Relaxed point defects in K2SrCu2Ge2Se6 (C2)

Each is one defect in a periodic cell, named by the atoms that it adds and removes. Nearby atoms may have rearranged, and its site needn't be the most stable one. Unless it was free, the lattice is the bulk crystal's, which may come from another functional.

Se in place of one Ge atom (Cu8Ge7K8Se25Sr4, charge -6), loosely relaxed in r2SCAN:
52
Lattice="0 -12.0879 0 5.9088 -6.044 -8.7153 8.0919 -6.044 8.7349" pbc="T T T"
Sr 5.87 -14.649 -8.603
Cu 5.99 -10.325 -7.385
Se 6.905 -8.207 -7.228
Se 7.13 -12.298 -6.794
Se 6.993 -16.375 -6.486
K 8.283 -9.848 -4.685
K 5.018 -7.998 -4.599
K 8.169 -14.299 -4.42
K 4.703 -16.002 -4.308
Se 9.631 -12.092 -2.767
Se 2.562 -12.257 -2.233
Se 6.148 -10.257 -2.22
Se 6.079 -14.123 -1.984
Se 2.532 -8.248 -1.985
Se 5.833 -6.118 -1.97
Se 9.51 -20.221 -1.933
Cu 3.813 -10.29 -1.862
Se 2.397 -4.242 -1.879
Se 9.357 -16.267 -1.776
Cu 10.678 -10.273 -1.494
Cu 7.011 -16.205 -1.432
Ge 7.558 -12.16 -1.318
Ge 3.545 -6.219 -1.252
Ge 10.569 -18.231 -1.141
Sr 7.047 -8.287 -0.055
Sr 10.482 -13.793 0.011
Sr 3.664 -13.949 0.07
Se 11.873 -11.16 0.44
Ge 6.505 -12.23 1.215
Ge 3.497 -6.253 1.195
Ge 10.478 -18.167 1.296
Cu 7.003 -16.225 1.439
Cu 9.998 -10.085 1.443
Se 4.685 -4.275 1.826
Se 11.728 -16.222 1.859
Se 7.985 -14.171 1.94
Se 4.646 -8.213 1.912
Se 8.189 -18.204 1.985
Cu 3.381 -10.24 1.989
Se 11.442 -20.159 2.077
Se 7.755 -10.245 2.134
Se 4.415 -12.247 2.715
Se 11.06 -12.072 2.693
K 9.457 -16.125 4.288
K 9.202 -8.249 4.44
K 5.963 -14.304 4.48
K 5.72 -9.999 4.617
Se 7.139 -16.345 6.507
Se 7.086 -8.139 6.826
Se 6.954 -12.195 6.917
Cu 8.151 -10.161 7.363
Ge 8.429 -18.382 8.021

Se in place of one Ge atom (Cu8Ge7K8Se25Sr4, charge +1, atomic moments summing to 0.8 μB), relaxed in r2SCAN:
52
Lattice="0 -12.0879 0 5.9088 -6.044 -8.7153 8.0919 -6.044 8.7349" pbc="T T T"
Cu 5.829 -10.443 -7.354
Se 5.929 -6.178 -7.32
Se 7.248 -16.098 -6.907
Se 6.971 -8.474 -6.945
Se 7.19 -12.224 -6.654
K 4.754 -16.108 -4.418
K 4.709 -8.228 -4.409
K 8.272 -14.273 -4.312
K 8.209 -10.082 -4.331
Se 9.441 -20.247 -1.965
Se 9.287 -16.369 -1.977
Se 5.929 -14.185 -1.992
Se 9.255 -12.156 -1.99
Se 2.407 -8.12 -1.999
Se 5.767 -6.1 -2.03
Se 2.337 -4.24 -1.976
Se 2.256 -12.127 -1.851
Se 5.787 -10.297 -1.941
Cu 6.986 -16.23 -1.431
Cu 10.461 -10.211 -1.378
Cu 3.487 -10.142 -1.396
Ge 3.519 -6.159 -1.257
Ge 10.494 -18.252 -1.212
Ge 7.005 -12.206 -1.228
Sr 10.419 -14.276 -0.014
Sr 3.595 -14.249 0.003
Sr 7.017 -8.158 -0.038
Ge 10.431 -18.268 1.235
Ge 6.998 -12.208 1.221
Ge 3.512 -6.155 1.198
Cu 7.009 -16.22 1.429
Cu 10.45 -10.159 1.395
Cu 3.609 -10.134 1.393
Se 11.57 -12.123 1.944
Se 11.554 -20.228 1.969
Se 8.192 -18.201 2.018
Se 11.639 -16.379 1.981
Se 8.082 -14.179 1.991
Se 4.756 -12.122 2.018
Se 8.171 -10.282 1.97
Se 4.65 -8.096 1.976
Se 4.705 -4.265 1.982
K 9.27 -16.145 4.41
K 5.812 -14.259 4.379
K 5.805 -10.022 4.384
K 9.301 -8.193 4.417
Se 6.832 -12.087 6.709
Se 6.879 -16.339 6.93
Se 7.028 -8.143 6.898
Cu 8.133 -10.196 7.349
Ge 8.095 -18.243 7.545
Sr 8.062 -14.079 8.688

Se in place of one Ge atom (Cu8Ge7K8Se25Sr4, charge -1, atomic moments summing to 0.7 μB), relaxed in r2SCAN:
52
Lattice="0 -12.0879 0 5.9088 -6.044 -8.7153 8.0919 -6.044 8.7349" pbc="T T T"
Cu 6.018 -10.121 -7.485
Se 6.688 -7.848 -7.387
Se 7.101 -12.156 -6.841
Se 7.253 -16.272 -6.659
K 8.183 -10.013 -4.451
K 4.914 -8.11 -4.475
K 4.83 -16.051 -4.403
K 8.247 -14.213 -4.344
Se 9.256 -12.094 -2.072
Se 5.814 -10.261 -1.973
Se 2.459 -8.141 -2.006
Se 5.819 -6.06 -2
Se 2.374 -4.261 -2.002
Se 9.556 -20.302 -1.889
Se 5.932 -14.157 -1.944
Se 9.37 -16.293 -1.831
Se 2.27 -12.172 -1.785
Cu 7.044 -16.185 -1.396
Cu 10.804 -10.256 -1.444
Cu 3.503 -10.193 -1.43
Ge 3.55 -6.169 -1.259
Ge 10.571 -18.251 -1.179
Ge 7.04 -12.168 -1.236
Sr 3.512 -14.272 0.034
Sr 7.069 -8.112 -0.038
Sr 10.611 -14.012 0.118
Se 12.132 -11.274 0.437
Ge 6.965 -12.196 1.224
Ge 3.476 -6.181 1.192
Ge 10.527 -18.192 1.26
Cu 6.973 -16.246 1.426
Cu 3.538 -10.142 1.589
Cu 10.257 -10.032 1.656
Se 11.781 -16.294 1.932
Se 8.055 -14.205 1.902
Se 8.264 -18.159 2.019
Se 4.723 -12.177 2.016
Se 7.951 -10.196 2.039
Se 4.676 -8.097 1.967
Se 4.673 -4.287 1.991
Se 11.573 -20.161 2.056
Se 11.241 -12.102 2.57
K 9.509 -16.135 4.326
K 5.901 -14.315 4.398
K 5.727 -10.133 4.466
K 9.292 -8.126 4.459
Se 7.104 -16.565 6.405
Se 6.916 -12.245 6.775
Se 7.026 -8.276 6.789
Cu 8.158 -10.282 7.258
Ge 8.147 -6.484 7.917
Sr 8.028 -14.567 8.65

Se in place of one Ge atom (Cu8Ge7K8Se25Sr4, charge -3, atomic moments summing to 0.7 μB), relaxed in r2SCAN:
52
Lattice="0 -12.0879 0 5.9088 -6.044 -8.7153 8.0919 -6.044 8.7349" pbc="T T T"
Sr 5.934 -14.645 -8.623
Cu 6.02 -10.343 -7.432
Se 6.619 -8.11 -7.339
Se 7.161 -12.273 -6.751
Se 7.285 -16.428 -6.646
K 4.888 -16.088 -4.484
K 8.177 -9.97 -4.535
K 4.904 -8.084 -4.501
K 8.244 -14.328 -4.391
Se 2.384 -12.199 -2.081
Se 9.272 -12.116 -2.105
Se 5.897 -10.259 -2.03
Se 2.47 -8.159 -1.978
Se 5.811 -6.067 -1.992
Se 2.36 -4.259 -1.983
Se 9.532 -20.234 -1.945
Se 5.918 -14.193 -1.944
Se 9.397 -16.262 -1.787
Cu 3.566 -10.226 -1.58
Cu 7.063 -16.201 -1.39
Ge 7.06 -12.205 -1.274
Cu 10.704 -10.204 -1.302
Ge 3.536 -6.164 -1.234
Ge 10.574 -18.234 -1.127
Sr 7.064 -8.139 -0.065
Sr 3.38 -14.149 0.012
Sr 10.776 -14 0.145
Se 12.005 -11.233 0.533
Ge 6.951 -12.231 1.192
Ge 3.52 -6.179 1.223
Ge 10.476 -18.191 1.313
Cu 6.966 -16.246 1.443
Cu 10.17 -10.001 1.477
Cu 3.602 -10.022 1.647
Se 8.1 -14.228 1.851
Se 4.644 -4.19 1.915
Se 8.198 -18.194 2.034
Se 11.759 -16.331 1.982
Se 4.718 -12.147 1.988
Se 7.907 -10.209 2.006
Se 4.786 -8.022 2.013
Se 11.523 -20.156 2.073
Se 11.104 -12.091 2.685
K 9.433 -16.14 4.337
K 5.941 -14.233 4.403
K 9.3 -8.25 4.416
K 5.732 -10.145 4.488
Se 7.05 -16.414 6.483
Se 7.03 -8.152 6.647
Se 6.945 -12.184 6.917
Cu 8.126 -10.133 7.331
Ge 8.236 -6.351 7.857

One interstitial K atom (Cu20Ge20K21Se60Sr10, charge +1), relaxed in r2SCAN:
131
Lattice="4.5917 -12.0879 8.73 -4.5917 -12.0879 -8.73 12.9091 6.044 -8.7056" pbc="T T T"
Ge 8.269 -6.155 -16.196
K 10.611 -10.218 -13.07
K 6.983 -8.297 -13.091
K 6.994 -3.942 -13.055
K 10.605 -2.027 -13.065
Se 8.145 -6.107 -10.754
Se 11.666 -12.172 -10.696
Se 4.651 -12.137 -10.696
Se 8.223 -10.281 -10.692
Se 4.8 -8.154 -10.665
Se 4.69 -4.233 -10.665
Se 11.743 -4.236 -10.721
Se 8.335 -2.103 -10.667
Se 11.674 -0.028 -10.698
Se 1.205 -10.28 -10.65
Cu 9.414 -4.158 -10.186
Cu -1.107 -10.183 -10.125
Cu 5.911 -10.185 -10.144
Ge 5.874 -6.158 -9.952
Ge 2.396 -12.202 -9.926
Ge 9.403 -12.203 -9.938
Ge 9.416 -0.105 -9.933
Sr 5.917 -14.212 -8.725
Sr 12.905 -14.194 -8.685
Sr 2.396 -8.158 -8.705
Sr 9.408 -8.169 -8.735
Sr 5.899 -2.109 -8.716
Ge 2.43 -12.206 -7.478
Ge 9.387 -12.201 -7.494
Ge 5.912 -6.161 -7.503
Ge 12.898 -6.151 -7.496
Ge 9.388 -0.126 -7.488
Cu 9.378 -16.25 -7.283
Cu 5.926 -10.197 -7.308
Cu 12.882 -10.192 -7.316
Cu 2.407 -4.155 -7.274
Cu 9.403 -4.154 -7.31
Cu 12.887 1.859 -7.262
Cu -1.097 -10.182 -7.236
Se 3.498 -14.211 -6.777
Se 10.466 -14.197 -6.774
Se 3.616 -10.281 -6.762
Se 10.581 -10.281 -6.769
Se 7.001 -8.15 -6.782
Se 7.097 -4.239 -6.776
Se 3.489 -2.106 -6.762
Se 10.486 -2.113 -6.772
Se 10.572 1.797 -6.761
Se 10.62 -18.193 -6.679
Se 7.076 -16.335 -6.749
Se -3.543 -14.202 -6.735
Se 0.16 -12.144 -6.677
Se 7.141 -12.149 -6.713
Se -3.429 -10.277 -6.712
Se -0.02 -8.135 -6.745
Se 3.662 -6.105 -6.718
Se 10.642 -6.104 -6.745
Se 7.141 -0.07 -6.706
K 8.178 -14.245 -4.358
K -2.297 -12.256 -4.371
K 8.214 -10.059 -4.351
K 1.32 -9.983 -4.37
K 11.697 -8.206 -4.357
K 4.715 -4.009 -4.354
K 11.7 -4.019 -4.354
K 4.692 -20.313 -4.349
K 4.726 -16.125 -4.348
K 1.335 -14.334 -4.342
K 4.746 -8.203 -4.35
K 8.203 -2.179 -4.346
K 8.164 2.011 -4.338
Se 5.758 -18.199 -1.983
Se -1.055 -14.189 -2.007
Se 5.917 -14.182 -1.953
Se 2.29 -12.134 -2.014
Se 9.267 -12.14 -1.988
Se 5.832 -10.284 -1.956
Se 12.814 -10.284 -1.952
Se 5.779 -6.084 -1.981
Se 12.762 -6.098 -1.982
Se 9.328 -4.237 -1.954
Se 12.916 -2.098 -1.955
Se 2.259 -0.058 -1.954
Se 2.408 -20.232 -1.935
Se 2.326 -16.329 -1.937
Se 2.439 -8.131 -1.942
Se 9.42 -8.139 -1.946
Se 16.423 -8.139 -1.896
Se 2.332 -4.229 -1.944
Se 16.313 -4.231 -1.907
Se 5.909 -2.1 -1.931
Cu 0.004 -16.263 -1.467
Cu 6.968 -16.231 -1.389
Cu 3.53 -10.172 -1.422
Cu 10.505 -10.177 -1.41
Cu 0.028 -4.129 -1.42
Cu 7.026 -4.127 -1.412
Cu 13.992 -4.137 -1.4
Ge 3.51 -18.253 -1.209
Ge 0.048 -12.197 -1.235
Ge 7.015 -12.203 -1.209
Ge 10.508 -6.157 -1.207
Ge 3.528 -6.148 -1.211
Sr 3.52 -14.197 0.009
Sr -0.002 -8.15 -0.02
Sr 7.005 -8.164 0.012
Sr 13.967 -8.16 0.02
Sr 3.506 -2.125 0.028
Ge 3.488 -18.234 1.235
Ge 6.99 -12.207 1.238
Ge 3.498 -6.164 1.234
Ge 10.481 -6.167 1.241
Cu 3.506 -10.202 1.431
Cu 10.489 -10.208 1.448
Cu 6.983 -4.167 1.44
Se 1.063 -14.195 1.914
Se 1.185 -10.281 1.933
Se 1.231 -18.164 1.997
Se 4.686 -16.324 1.974
Se 4.738 -12.152 2.021
Se 8.18 -10.291 1.976
Se 4.581 -8.153 1.966
Se 11.566 -8.155 1.978
Se 1.234 -6.128 1.99
Se 8.23 -6.109 2.023
Se 4.674 -4.242 1.994
K 2.292 -16.056 4.36
K 5.804 -14.256 4.381
K 5.805 -10.068 4.381
K 2.301 -8.259 4.367
Ge 4.595 -12.192 7.524

One K vacancy (Cu20Ge20K19Se60Sr10, charge -1), relaxed in r2SCAN:
129
Lattice="4.5917 -12.0879 8.73 -4.5917 -12.0879 -8.73 12.9091 6.044 -8.7056" pbc="T T T"
Ge 8.29 -6.147 -16.272
K 10.564 -10.024 -13.084
K 7.11 -7.911 -13.07
K 10.283 -2.361 -13.131
Se 11.614 -0.11 -10.752
Se 8.337 -14.17 -10.678
Se 4.677 -12.147 -10.71
Se 11.658 -12.114 -10.738
Se 1.232 -10.286 -10.663
Se 8.207 -10.257 -10.685
Se 11.819 -8.14 -10.657
Se 11.698 -4.228 -10.663
Se 4.835 -8.124 -10.635
Se 8.173 -6.048 -10.604
Se 8.254 -2.092 -10.632
Se 4.69 -4.245 -10.508
Cu -1.097 -10.226 -10.2
Cu 5.904 -10.177 -10.134
Cu 9.394 -4.081 -10.059
Ge 2.424 -12.206 -9.933
Ge 9.409 -12.168 -9.942
Ge 5.929 -6.143 -9.868
Ge 9.375 -0.135 -9.923
Sr 5.935 -14.196 -8.703
Sr 2.405 -8.158 -8.686
Sr 9.39 -8.155 -8.696
Sr 12.881 -2.11 -8.722
Sr 5.921 -2.127 -8.641
Ge 2.417 -12.226 -7.488
Ge 9.437 -12.226 -7.494
Ge 12.892 -6.16 -7.484
Ge 9.407 -0.081 -7.475
Cu -1.055 -10.221 -7.351
Ge 5.904 -6.192 -7.426
Cu 9.416 -16.186 -7.341
Cu 5.953 -10.257 -7.264
Cu 12.911 -10.193 -7.281
Cu 2.412 -4.169 -7.267
Cu 12.91 1.891 -7.271
Cu 9.4 -4.129 -7.232
Se -3.373 -10.294 -6.936
Se 10.637 -18.146 -6.807
Se 7.111 -16.322 -6.758
Se -3.534 -14.177 -6.799
Se 3.491 -14.227 -6.775
Se 10.555 -14.188 -6.793
Se 3.621 -10.314 -6.76
Se 10.598 -10.281 -6.759
Se 0.166 -12.167 -6.717
Se 7.199 -12.2 -6.666
Se -0.045 -8.16 -6.738
Se 6.998 -8.188 -6.709
Se 10.646 -6.098 -6.689
Se 7.09 -4.267 -6.671
Se 3.474 -2.109 -6.732
Se 10.487 -2.079 -6.738
Se 7.16 -0.044 -6.671
Se 10.604 1.834 -6.739
Se 3.646 -6.126 -6.647
K 4.724 -20.323 -4.36
K 4.754 -16.097 -4.367
K 1.21 -14.285 -4.355
K 15.18 -10.12 -4.364
K 1.163 -10.037 -4.356
K 11.71 -8.216 -4.351
K 8.541 -14.445 -4.283
K 8.227 -10.109 -4.328
K 4.715 -8.263 -4.331
K 4.689 -4.021 -4.328
K 11.702 -3.991 -4.347
K 8.202 -2.167 -4.341
K 8.256 2.055 -4.338
Se 2.257 -0.093 -2.066
Se 2.42 -20.253 -1.994
Se 5.75 -18.211 -1.987
Se 2.323 -16.345 -1.972
Se 5.949 -14.198 -1.985
Se 2.241 -12.149 -2.004
Se 16.402 -8.184 -1.98
Se 9.416 -8.13 -1.955
Se 5.758 -6.101 -1.983
Se 12.763 -6.081 -1.994
Se 16.323 -4.267 -2.016
Se 9.285 -12.145 -1.935
Se 5.824 -10.297 -1.936
Se 12.816 -10.276 -1.938
Se 2.42 -8.156 -1.944
Se 2.285 -4.251 -1.942
Se 9.318 -4.227 -1.93
Se 5.917 -2.098 -1.942
Cu -0.05 -4.205 -1.457
Cu 6.966 -16.259 -1.361
Cu 0.015 -16.217 -1.432
Cu 3.505 -10.204 -1.436
Cu 10.508 -10.166 -1.404
Cu 7.002 -4.141 -1.41
Cu 14.026 -4.125 -1.422
Ge 3.497 -18.274 -1.225
Ge -0.017 -12.188 -1.225
Ge 7.02 -12.222 -1.209
Ge 3.499 -6.16 -1.219
Ge 10.513 -6.151 -1.212
Sr -0.017 -20.259 -0.073
Sr 3.515 -14.215 -0.028
Sr 7.006 -8.163 0.008
Sr 14.01 -8.155 0.002
Sr 3.48 -2.105 -0.003
Ge 3.474 -18.269 1.221
Ge 6.987 -12.214 1.236
Ge 3.485 -6.167 1.225
Ge 10.508 -6.149 1.235
Cu 3.482 -10.207 1.42
Cu 6.978 -4.182 1.44
Cu 10.493 -10.202 1.454
Se 4.675 -16.345 1.937
Se 1.092 -14.188 1.943
Se 1.17 -10.278 1.944
Se 4.576 -8.158 1.947
Se 1.215 -18.21 1.968
Se 4.728 -12.154 1.997
Se 8.177 -10.289 1.968
Se 11.581 -8.152 1.955
Se 1.231 -6.112 1.997
Se 8.251 -6.115 2.017
Se 4.667 -4.243 1.958
K 5.799 -10.063 4.345
K 5.764 -14.294 4.351
K 2.294 -8.205 4.353
Ge 4.592 -12.236 7.451
